Relaxed structures from a DFT study of these cases:
- an O vacancy with added 2 H near the interface of amorphous Al2O3 on amorphous InGaZnO4
- an O vacancy near the interface of amorphous Al2O3 on amorphous InGaZnO4

They can include metastable forms and reference structures, such as a clean host or a free molecule. Learned potentials proposed many of the starting structures, and made any amorphous part.

A periodic cell (Al52Ga20H2In20O157Zn20), relaxed in r2SCAN:
271
Lattice="11 0 0 0 11 0 0 0 25.6374" pbc="T T T"
O 7.679 9.554 0.147
Ga 8.381 3.876 0.241
O 0.309 9.936 0.227
In 2.6 3.984 0.488
O 5.694 7.261 0.578
Zn 3.516 0.544 0.732
Zn 7.25 0.316 0.972
Ga 5.72 5.328 1.094
O 9.021 5.429 1.08
In 3.596 7.57 1.093
O 1.446 7.74 1.058
In 9.478 9.093 1.087
O 5.824 3.258 1.186
O 3.867 5.45 1.216
In 0.014 6.164 1.194
O 9.058 2.734 1.54
O 3.066 2.239 1.62
Zn 10.975 2.931 1.611
O 3.35 9.805 1.594
O 0.361 1.005 1.713
Zn 1.475 9.659 1.875
O 0.986 4.479 2.131
O 5.829 0.322 2.356
O 8.746 10.7 2.368
O 9.663 7.584 2.547
Ga 5.796 2.154 2.607
O 6.407 5.59 2.84
Zn 8.465 5.87 2.968
Ga 10.342 0.342 3.089
O 4.317 7.711 3.09
Ga 2.826 2.071 3.438
Zn 8.861 2.932 3.478
O 0.361 9.759 3.474
In 4.266 9.897 3.521
O 1.058 6.742 3.625
O 7.182 2.127 3.811
O 4.577 2.72 3.896
Zn 5.001 4.746 4.002
Ga 1.331 4.895 3.964
Ga 10.739 7.994 4.008
O 2.863 0.378 4.09
O 9.398 4.595 4.224
In 7.362 10.975 4.198
O 1.574 3.03 4.32
Zn 2.88 7.138 4.285
In 6.05 7.356 4.34
O 10.069 1.513 4.46
O 6.026 9.421 4.477
O 3.197 5.208 4.557
O 7.96 6.914 4.997
Zn 1.583 10.226 5.042
O 2.944 8.864 5.123
O 8.798 10.086 5.444
Ga 5.676 2.477 5.541
O 6.175 4.269 5.528
Zn 0.112 3.006 5.661
O 10.687 8.16 5.801
O 6.531 0.935 5.95
O 0.851 4.966 5.882
In 8.323 4.996 5.966
O 5.03 6.843 6.135
In 2.78 4.146 6.443
In 9.772 0.589 6.482
O 4.101 2.401 6.606
In 8.668 8.274 6.609
O 0.837 10.794 6.748
Zn 0.284 6.559 6.79
O 9.697 2.692 7.012
In 3.856 8.321 6.959
Zn 2.693 0.972 7.111
O 1.475 2.593 7.175
O 4.124 10.43 7.339
Zn 5.668 5.426 7.368
O 9.402 6.332 7.406
O 1.743 7.698 7.639
In 6.309 10.865 7.695
O 7.418 4.456 7.789
O 7.019 8.866 7.81
Ga 0.797 9.312 7.895
O 8.405 0.453 8.121
O 4.01 4.561 8.113
In 8.062 2.582 8.507
O 6.039 1.899 8.648
Ga 4.372 2.728 8.573
O 10.097 9.065 8.636
In 0.219 3.095 8.789
Zn 8.507 5.55 9.024
O 3.266 1.212 9.117
O 4.178 8.346 9.079
Ga 3.829 10.245 9.246
O 5.948 6.135 9.268
O 1.919 9.791 9.366
O 10.859 1.202 9.631
Zn 2.239 7.623 9.608
O 9.42 3.853 9.656
In 6.304 8.172 9.658
O 5.609 10.443 9.927
O 1.692 3.895 10.022
In 9.294 10.916 9.973
Zn 1.573 0.559 10.081
Ga 9.984 7.907 10.145
Ga 4.658 5.28 10.243
O 8.314 7.075 10.26
O 4.537 3.407 10.417
O 0.488 6.931 10.417
Zn 6.068 1.364 10.58
O 8.023 1.536 10.587
O 3.187 6.383 10.767
Ga 2.87 2.986 11.201
O 9.761 9.374 11.321
In 9.229 2.86 11.649
In 1.202 5.309 11.597
O 2.175 1.37 11.697
O 3.394 9.314 11.816
Zn 7.52 6.235 11.935
O 5.432 5.897 11.988
Ga 4.23 7.48 11.954
O 5.905 8.455 11.974
Zn 5.057 10.32 12.233
O 5.175 1.239 12.275
O 0.006 3.604 12.277
O 8.142 4.504 12.42
O 2.8 4.184 12.585
O 10.083 1.069 12.778
Ga 0.912 1.26 13
Ga 9.793 8.916 13.098
O 8.321 7.699 13.269
Ga 2.303 9.092 13.293
Zn 4.35 4.888 13.355
O 0.558 8.262 13.433
O 3.276 7.325 13.514
Ga 5.874 2.051 13.716
O 0.569 5.575 13.656
Ga 6.692 8.409 13.743
O 7.718 2.161 13.825
O 1.522 10.728 13.865
Al 0.097 3.934 14.053
O 5.853 3.876 14.092
Al 7.777 4.004 14.059
O 6.279 10.16 14.06
O 0.981 2.425 14.389
Al 0.674 6.96 14.635
O 9.506 9.925 14.605
In 9.288 1.065 14.752
O 9.469 3.712 14.851
O 7.518 5.498 15.083
O 3.098 9.206 15.137
O 5.752 7.536 15.221
Al 3.648 7.472 15.315
O 5.309 1.415 15.408
O 4.099 5.655 15.38
O 10.254 7.222 15.636
Al 1.906 10.424 15.57
Al 6.204 10.896 15.644
Al 5.823 5.574 15.742
O 1.977 6.752 15.768
O 3.072 3.357 15.917
Al 8.692 6.467 16.016
Al 9.844 8.954 16.046
Al 1.434 2.466 16.118
O 0.677 4.227 16.078
Al 2.433 5.015 16.099
O 7.837 0.316 16.226
O 2.254 0.915 16.366
Al 4.609 2.715 16.448
O 8.207 8.2 16.366
O 0.486 9.645 16.386
O 10.576 1.86 16.596
Al 9.886 3.593 16.66
O 5.751 4.049 16.806
O 5.568 9.712 16.793
Al 6.52 8.146 16.896
O 9.017 5.165 17.213
O 8.125 2.839 17.265
O 3.972 7.645 17.315
O 6.667 6.315 17.371
Al 7.312 4.365 17.578
Al 7.893 1.177 17.753
Al 4.233 9.292 17.848
O 2.396 5.211 17.898
O 2.747 10.111 17.864
O 4.326 1.866 17.963
O 1.591 2.524 18.12
Al 1.008 9.54 18.084
Al 2.68 0.995 18.183
Al 2.754 6.855 18.335
O 10.416 3.58 18.524
O 1.307 7.841 18.549
O 10.16 9.055 18.527
Al 10.893 1.775 18.57
O 6.535 0.482 18.672
O 6.783 8.442 18.702
O 9.284 0.864 18.795
Al 1.209 4.215 18.796
O 0.787 0.146 18.86
Al 7.23 6.73 19.116
Al 10.662 7.403 19.236
O 7.48 4.705 19.325
Al 9.417 4.929 19.346
O 8.982 6.749 19.344
Al 5.151 1.427 19.488
O 0.199 5.669 19.581
Al 9.479 10.312 19.563
O 4.624 9.313 19.651
Al 6.468 9.903 19.814
O 3.43 0.796 19.944
O 3.547 6.7 19.924
H 8.068 10.015 20.246
O 0.46 1.922 20.44
O 5.991 2.781 20.442
O 2.077 4.092 20.384
O 6.012 6.357 20.367
Al 0.878 0.195 20.718
Al 4.92 7.734 20.7
Al 6.157 4.601 20.791
O 1.977 9.738 20.82
O 5.762 0.287 20.926
O 9.599 4.451 21.04
Al 3.004 5.448 21.046
O 10.957 7.815 20.974
Al 3.696 10.317 20.973
O 10.286 10.437 21.095
H 10.222 8.287 21.391
O 6.401 8.755 21.357
Al 1.372 2.918 21.512
Al 0.03 5.581 21.633
Al 6.619 1.657 21.73
O 4.413 4.529 21.678
Al 1.666 8.223 21.795
O 1.744 6.384 21.892
O 3.685 8.37 21.925
O 8.214 2.233 22.324
O 7.11 4.771 22.359
O 0.966 0.454 22.52
O 2.723 2.375 22.543
Al 8.732 4.001 22.475
O 0.562 4.024 22.591
Al 7.287 9.233 22.78
O 3.85 10.87 22.75
Al 4.187 3.266 22.914
O 9.904 6.128 22.88
O 9.074 9.049 22.942
Al 10.554 10.274 22.896
O 7.149 0.042 23.132
O 5.534 2.08 23.091
Al 2.447 0.785 23.322
O 0.757 8.883 23.255
O 5.048 6.561 23.426
Al 4.224 8.051 23.579
Al 5.363 0.105 23.69
Al 6.553 5.814 23.705
Al 8.398 1.258 23.832
Al 9.371 7.466 23.767
O 7.558 7.34 24.023
O 5.647 9.209 23.985
O 9.931 0.453 24.186
O 9.321 3.806 24.179
Al 0.116 3.985 24.289
O 4.168 3.495 24.65
O 2.919 8.212 24.701
O 2.125 0.536 24.976
Al 1.092 8.451 25.009
O 6.75 4.763 25.138
O 7.466 1.939 25.173
Al 5.678 2.557 25.159
O 1.049 5.174 25.172
O 10.307 7.682 25.227
O 5.123 0.806 25.276
O 0.524 2.583 25.269
Al 6.615 8.31 25.263
Al 0.423 0.774 25.518

A periodic cell (Al52Ga20H2In20O157Zn20), relaxed in r2SCAN:
271
Lattice="11 0 0 0 11 0 0 0 25.6374" pbc="T T T"
O 0.142 10.161 0.147
O 7.605 9.566 0.184
Ga 8.324 3.803 0.288
In 2.611 4.006 0.427
O 5.819 7.253 0.497
Zn 6.947 0.29 0.743
Zn 3.589 0.587 0.661
Ga 5.748 5.353 1.029
O 1.564 7.695 1.019
O 5.807 3.278 1.124
O 9.055 5.339 1.125
In 3.772 7.621 1.051
In 9.39 9.176 1.125
O 3.897 5.463 1.169
In 10.946 6.316 1.446
Zn 1.437 9.602 1.545
O 3.344 9.844 1.508
O 3.176 2.275 1.598
O 9.08 2.702 1.585
Zn 10.922 3.164 1.739
O 0.448 1.242 1.763
O 1.075 4.638 2.08
O 5.74 0.367 2.314
O 8.77 10.753 2.42
Ga 5.694 2.199 2.551
O 9.577 7.651 2.632
O 6.395 5.63 2.808
Ga 10.388 0.428 3.019
Zn 8.403 5.871 2.976
O 4.338 7.772 3.073
O 0.411 9.811 3.327
Ga 2.804 2.121 3.387
Zn 8.796 2.928 3.504
In 4.237 9.971 3.456
O 0.985 6.819 3.617
O 7.087 2.171 3.775
O 4.544 2.803 3.891
Zn 5.005 4.805 3.971
Ga 1.371 4.972 3.956
Ga 10.709 8.14 4.026
In 7.372 0.016 4.143
O 2.888 0.465 4.122
O 1.507 3.094 4.192
O 9.377 4.601 4.218
Zn 2.851 7.224 4.215
In 6.05 7.436 4.338
O 10.054 1.532 4.453
O 3.202 5.295 4.543
O 5.994 9.504 4.452
O 7.94 6.956 5.018
Zn 1.565 10.293 4.966
O 2.929 8.928 5.082
O 8.764 10.097 5.442
Ga 5.729 2.53 5.479
O 6.192 4.338 5.509
Zn 0.113 3.036 5.59
O 10.701 8.254 5.824
O 0.878 5.012 5.868
O 6.629 1.017 5.951
In 8.324 5.04 5.963
O 5.036 6.916 6.131
In 2.818 4.215 6.439
In 9.748 0.609 6.452
O 4.162 2.474 6.588
In 8.657 8.311 6.622
O 0.823 10.841 6.695
Zn 0.308 6.615 6.766
In 3.855 8.406 6.919
Zn 2.749 1.029 7.031
O 9.729 2.722 6.994
O 1.516 2.614 7.07
O 4.157 10.524 7.301
Zn 5.69 5.502 7.358
O 9.425 6.381 7.383
O 1.761 7.765 7.61
In 6.36 10.93 7.679
O 7.433 4.502 7.796
O 7.029 8.929 7.835
Ga 0.783 9.364 7.845
O 4.04 4.619 8.114
O 8.45 0.501 8.15
In 8.084 2.626 8.511
Ga 4.424 2.775 8.54
O 6.072 1.926 8.659
In 0.231 3.081 8.675
O 10.117 9.141 8.678
Zn 8.531 5.618 9.009
O 4.196 8.445 9.04
O 3.268 1.299 9.117
Ga 3.857 10.353 9.2
O 5.976 6.207 9.263
O 1.944 9.873 9.305
O 9.485 3.922 9.609
Zn 2.295 7.778 9.586
O 10.853 1.293 9.718
In 6.301 8.248 9.684
O 1.687 3.84 9.95
O 5.593 10.519 9.973
In 9.305 10.964 10.04
Zn 1.563 0.586 10.079
Ga 4.698 5.319 10.221
Ga 10.004 7.984 10.184
O 8.354 7.111 10.276
O 4.574 3.442 10.392
O 0.555 7.058 10.39
Zn 6.106 1.429 10.623
O 8.06 1.63 10.607
O 3.213 6.443 10.7
Ga 2.904 2.952 11.118
In 1.327 5.386 11.371
O 9.829 9.4 11.43
In 9.333 3.007 11.577
O 2.161 1.385 11.716
Zn 7.507 6.229 11.926
O 3.34 9.298 11.865
O 5.403 5.917 11.979
Ga 4.222 7.506 11.972
O 5.877 8.484 11.961
O 5.187 1.303 12.316
O 10.861 4.236 12.324
Zn 5.013 10.363 12.251
O 2.747 4.207 12.448
O 8.035 4.452 12.387
O 10.1 1.298 12.766
Ga 0.932 1.227 13.047
O 8.266 7.651 13.25
Ga 9.791 8.782 13.189
Zn 4.223 4.944 13.307
Ga 2.23 8.976 13.312
O 3.234 7.267 13.526
O 0.528 8.007 13.54
Ga 5.848 2.114 13.788
Ga 6.664 8.405 13.751
O 1.374 10.629 13.839
O 7.684 2.213 13.988
Al 0.121 3.989 14.029
O 6.239 10.161 14.036
O 5.754 3.96 14.121
Al 7.874 4.02 14.074
O 0.998 2.5 14.352
O 1.166 5.301 14.499
In 9.234 0.957 14.738
O 9.503 9.825 14.67
O 9.546 3.871 14.863
Al 0.698 6.917 14.955
O 7.482 5.454 15.086
O 5.653 7.507 15.145
O 3.07 9.201 15.103
O 3.994 5.618 15.326
Al 3.694 7.476 15.333
O 5.24 1.4 15.43
Al 5.73 5.298 15.539
Al 1.844 10.382 15.54
Al 6.139 10.869 15.637
O 10.168 7.14 15.778
O 2.951 3.259 15.911
Al 2.336 4.943 15.972
Al 1.296 2.334 16.143
O 2.022 6.933 16.126
O 7.774 0.228 16.216
Al 8.557 6.409 16.154
Al 9.752 8.89 16.231
O 8.049 8.155 16.34
O 2.244 0.845 16.359
O 10.44 1.729 16.355
O 0.49 9.598 16.382
Al 4.483 2.663 16.483
O 0.589 3.994 16.627
Al 9.779 3.435 16.714
O 5.643 3.977 16.791
O 5.475 9.7 16.762
Al 6.332 8.037 16.862
O 8 2.786 17.187
O 8.927 5.042 17.282
O 6.654 6.219 17.328
O 4.054 7.667 17.322
Al 7.193 4.311 17.581
Al 7.802 1.136 17.712
O 2.5 5.077 17.8
Al 4.183 9.318 17.875
O 4.259 1.905 18.048
Al 2.597 6.806 18.024
O 2.666 10.132 18.007
Al 0.959 9.482 18.089
Al 2.735 0.975 18.233
O 10.044 8.883 18.241
O 1.418 2.202 18.285
Al 1.061 4.174 18.459
O 6.397 0.473 18.586
O 1.301 7.867 18.645
O 10.215 3.349 18.667
O 6.553 8.318 18.684
O 9.18 0.877 18.761
Al 10.796 1.687 18.954
O 0.069 5.631 18.961
Al 7.139 6.655 19.067
Al 9.389 4.937 19.22
Al 10.599 7.318 19.21
O 0.356 10.805 19.169
O 7.347 4.684 19.335
O 8.861 6.745 19.323
H 8.05 9.824 19.33
Al 9.54 10.25 19.308
Al 5.147 1.387 19.56
O 3.404 6.58 19.721
O 4.62 9.304 19.678
Al 6.497 9.913 19.688
O 3.491 0.667 20
O 1.814 4.056 20.236
O 5.977 6.428 20.435
Al 4.653 7.59 20.397
O 5.994 2.741 20.462
O 0.324 1.676 20.743
Al 6.11 4.583 20.794
Al 2.884 5.325 20.84
O 5.995 0.231 20.943
O 9.657 4.718 21.003
O 10.851 7.465 21.003
O 1.807 9.6 20.983
Al 3.558 10.15 21.035
O 9.722 10.349 21.108
Al 0.486 10.904 21.06
H 7.41 8.042 21.255
O 7.176 8.974 21.359
Al 1.265 2.935 21.477
O 4.306 4.446 21.531
Al 6.737 1.666 21.749
Al 0.002 5.715 21.732
Al 1.369 8.048 21.785
O 3.886 8.375 21.807
O 1.809 6.283 21.898
O 8.34 2.341 22.197
O 7.164 4.773 22.297
Al 8.392 9.956 22.252
Al 8.805 4.069 22.391
O 2.618 2.291 22.456
O 0.522 4.042 22.593
O 3.848 10.864 22.738
O 0.879 0.028 22.806
Al 4.12 3.196 22.811
O 5.567 2.129 23.041
O 7.398 0.221 23.091
Al 2.414 0.73 23.315
O 10.052 5.943 23.265
O 5.175 6.467 23.307
O 9.388 9.161 23.45
Al 4.37 7.951 23.45
O 0.856 8.429 23.489
Al 5.485 10.979 23.584
Al 6.659 5.778 23.682
Al 8.635 1.682 23.877
Al 9.437 7.424 23.971
O 5.553 9.209 24.004
Al 10.903 10.032 23.977
O 7.691 7.192 24.083
O 9.302 3.635 24.152
Al 0.034 4.363 24.256
O 10.06 0.82 24.394
O 4.105 3.467 24.553
O 3.131 7.8 24.642
Al 1.413 7.395 24.866
O 2.105 0.783 25.002
Al 5.69 2.624 25.037
O 1.108 5.602 25.021
O 6.751 4.693 25.091
Al 6.678 8.315 25.065
O 5.231 0.79 25.18
O 7.467 2.061 25.16
O 0.659 3.04 25.375
O 10.241 7.634 25.498
Al 0.44 1.159 25.598

A periodic cell (Al52Ga20H2In20O157Zn20, charge +4), relaxed in r2SCAN:
271
Lattice="11 0 0 0 11 0 0 0 25.6374" pbc="T T T"
O 0.057 10.372 0.019
Al 0.817 1.07 0.215
O 7.619 9.496 0.158
In 2.602 3.966 0.513
Zn 6.911 0.24 0.603
Ga 8.059 3.543 0.625
O 5.795 7.176 0.57
Zn 3.826 0.487 0.766
O 1.486 7.652 1.017
Ga 5.753 5.327 1.064
In 3.718 7.514 1.115
O 6.064 3.177 1.185
O 9.036 5.085 1.166
In 9.39 9.122 1.157
O 3.916 5.362 1.32
In 10.921 6.178 1.405
Zn 1.426 9.533 1.535
O 3.331 9.706 1.505
O 3.217 2.225 1.611
Zn 10.807 3.067 1.742
O 9.038 2.437 1.752
O 0.609 1.17 1.969
O 5.559 0.3 2.075
O 1.022 4.482 2.105
Ga 5.725 2.052 2.576
O 9.62 7.499 2.602
O 8.883 10.57 2.58
O 6.439 5.552 2.845
Zn 8.438 5.739 3.031
O 4.397 7.683 3.107
Ga 10.474 0.32 3.151
O 0.474 9.671 3.328
Ga 2.83 2.002 3.388
In 4.302 9.863 3.437
O 1.077 6.689 3.584
Zn 8.793 2.731 3.683
O 7.094 1.89 3.805
O 4.594 2.677 3.901
Zn 5.057 4.681 4
Ga 1.411 4.854 3.961
Ga 10.787 7.976 3.987
O 2.938 0.334 4.095
O 1.614 2.991 4.289
O 9.355 4.447 4.267
Zn 2.925 7.105 4.264
In 6.125 7.358 4.343
O 6.123 9.44 4.335
In 7.573 10.881 4.369
O 3.25 5.184 4.546
O 10.086 1.382 4.598
O 8.006 6.881 5.041
Zn 1.639 10.149 4.959
O 3.022 8.817 5.103
Ga 5.758 2.368 5.514
O 6.261 4.169 5.504
Zn 0.13 2.888 5.625
O 8.89 10.05 5.73
O 10.778 8.104 5.769
O 0.886 4.886 5.852
In 8.326 4.966 5.995
O 6.749 0.941 6.088
O 5.119 6.811 6.127
In 2.824 4.029 6.363
O 4.168 2.305 6.564
Zn 0.382 6.5 6.747
In 8.792 8.198 6.728
O 0.949 10.712 6.698
In 9.886 0.492 6.821
In 3.949 8.297 6.935
Zn 2.775 0.89 7.057
O 1.518 2.501 7.118
O 9.739 2.62 7.077
O 4.241 10.397 7.312
Zn 5.683 5.398 7.402
O 9.498 6.237 7.386
O 1.857 7.629 7.588
O 7.447 4.461 7.827
O 7.061 8.789 7.827
Ga 0.891 9.222 7.828
In 6.455 10.823 7.789
O 4.021 4.5 8.017
O 8.472 0.413 8.433
In 8.076 2.58 8.548
Ga 4.415 2.703 8.513
O 10.188 8.921 8.487
O 6.074 1.887 8.659
In 0.257 3.046 8.715
Zn 8.568 5.568 9.03
O 3.329 1.182 9.1
O 4.245 8.331 9.056
Ga 3.91 10.233 9.2
O 5.972 6.097 9.319
O 1.996 9.758 9.299
O 10.941 1.07 9.386
O 9.508 3.879 9.636
Zn 2.322 7.671 9.58
In 6.328 8.146 9.672
O 5.675 10.418 9.935
Zn 1.637 0.518 10.018
O 1.655 3.838 10.007
Ga 10.022 7.993 10.106
O 8.366 7.108 10.243
Ga 4.726 5.261 10.347
In 9.374 0.234 10.446
O 4.554 3.395 10.375
O 0.551 7.044 10.406
Zn 6.044 1.421 10.58
O 7.977 1.789 10.692
O 3.219 6.391 10.742
Ga 2.897 2.963 11.143
In 1.333 5.394 11.443
O 9.792 9.399 11.366
O 2.128 1.386 11.652
In 9.218 3.182 11.659
O 3.386 9.291 11.805
Zn 7.489 6.326 11.938
Ga 4.221 7.469 12.005
O 5.916 8.419 11.984
O 5.387 5.894 12.058
Zn 5.063 10.291 12.22
O 5.176 1.206 12.256
O 10.794 4.327 12.372
O 10.083 1.234 12.477
O 2.787 4.2 12.484
O 7.943 4.572 12.451
Ga 0.89 1.268 12.964
Ga 9.81 8.802 13.141
Ga 2.249 9.05 13.246
O 8.3 7.671 13.278
Zn 4.3 4.838 13.408
O 3.197 7.346 13.539
O 0.54 8.064 13.454
Ga 5.911 2.003 13.688
Ga 6.692 8.415 13.787
O 1.329 10.67 13.763
O 7.767 2.215 13.884
O 6.266 10.17 14.041
O 5.774 3.788 14.09
Al 0.015 4.086 14.086
Al 7.666 4.071 14.113
O 0.785 2.507 14.303
O 1.175 5.346 14.439
O 9.514 9.872 14.61
In 9.227 0.968 14.703
O 9.415 4.046 14.899
Al 0.742 6.98 14.857
O 7.341 5.547 15.124
O 3.065 9.303 15.066
O 5.647 7.613 15.227
O 4.01 5.7 15.316
Al 3.663 7.58 15.324
O 5.258 1.418 15.36
Al 1.801 10.445 15.463
Al 6.127 10.906 15.628
O 10.222 7.191 15.697
O 2.914 3.313 15.796
Al 2.342 5.007 15.9
Al 5.696 5.695 15.857
Al 8.649 6.402 15.986
Al 1.221 2.402 16.087
O 2.008 7.005 16.077
O 7.768 0.252 16.209
Al 9.765 8.931 16.174
O 2.159 0.914 16.273
O 10.337 1.785 16.34
Al 4.521 2.785 16.307
O 8.104 8.142 16.275
O 0.468 9.654 16.36
O 0.504 4.056 16.544
Al 9.702 3.503 16.705
O 5.615 4.121 16.801
O 5.493 9.777 16.82
Al 6.453 8.2 16.911
O 7.953 2.843 17.21
O 8.848 5.154 17.294
O 3.989 7.726 17.307
O 6.491 6.394 17.435
Al 7.159 4.364 17.621
Al 7.834 1.177 17.689
O 2.443 5.123 17.723
O 4.296 1.942 17.85
Al 4.153 9.35 17.852
O 2.695 10.232 17.929
Al 2.537 6.854 17.966
Al 1.031 9.574 18.032
Al 2.719 1.091 18.077
O 1.376 2.297 18.175
O 9.938 8.944 18.247
Al 1.016 4.227 18.391
O 10.168 3.406 18.636
O 1.258 7.951 18.596
O 6.487 0.53 18.661
O 6.792 8.555 18.701
O 9.158 0.851 18.799
Al 10.8 1.753 18.937
O 0.041 5.71 18.925
Al 7.132 6.779 19.124
Al 10.583 7.394 19.142
O 0.433 10.881 19.101
Al 9.375 5.01 19.237
Al 9.717 10.309 19.322
Al 5.082 1.539 19.418
O 7.338 4.777 19.359
O 8.861 6.829 19.463
O 3.317 6.612 19.649
O 4.582 9.282 19.704
Al 6.363 10.031 19.695
O 3.373 0.896 19.833
O 1.768 4.069 20.167
O 5.898 2.8 20.403
O 5.909 6.539 20.417
Al 4.506 7.587 20.441
O 0.362 1.72 20.712
Al 2.829 5.338 20.745
H 7.947 8.618 20.721
O 5.565 0.285 20.848
Al 6.048 4.643 20.782
Al 3.695 10.518 20.924
O 9.753 4.692 20.997
O 10.933 7.676 20.988
O 7.546 9.459 20.989
O 1.986 9.748 20.976
O 9.913 10.337 21.067
Al 0.626 10.974 21.071
Al 1.363 2.927 21.449
O 4.237 4.532 21.491
H 10.251 8.172 21.475
Al 6.483 1.653 21.756
Al 0.09 5.602 21.826
O 1.756 6.304 21.797
Al 1.751 8.144 21.85
O 3.683 8.104 21.929
O 8.171 2.229 22.01
Al 8.736 3.916 22.183
O 7.2 4.791 22.207
Al 8.573 10.272 22.393
O 2.704 2.284 22.454
O 0.723 4.04 22.628
O 3.877 10.828 22.737
O 0.943 0.11 22.86
O 7.02 0.162 22.915
Al 4.072 3.381 22.878
O 5.597 2.493 23.054
O 9.432 8.897 23.177
O 10.156 5.933 23.297
Al 2.5 0.747 23.372
O 5.179 6.24 23.372
Al 4.327 7.681 23.527
O 0.988 8.471 23.49
O 9.516 0.298 23.614
Al 5.433 10.72 23.639
Al 8.628 1.771 23.725
Al 6.71 5.642 23.688
O 9.384 3.449 23.832
Al 10.863 9.994 23.843
Al 9.39 7.329 23.974
O 5.476 8.99 24.057
Al 0.007 4.205 24.236
O 7.679 7.052 24.188
O 4.036 3.481 24.653
O 3.096 7.497 24.707
Al 5.721 2.666 24.936
Al 1.339 7.316 24.867
O 2.342 0.718 25.083
O 5.28 0.786 25.057
O 7.548 1.993 25.122
O 6.7 4.546 25.084
O 1.019 5.467 25.121
Al 6.67 8.193 25.123
O 0.559 2.819 25.386
O 10.245 7.644 25.474
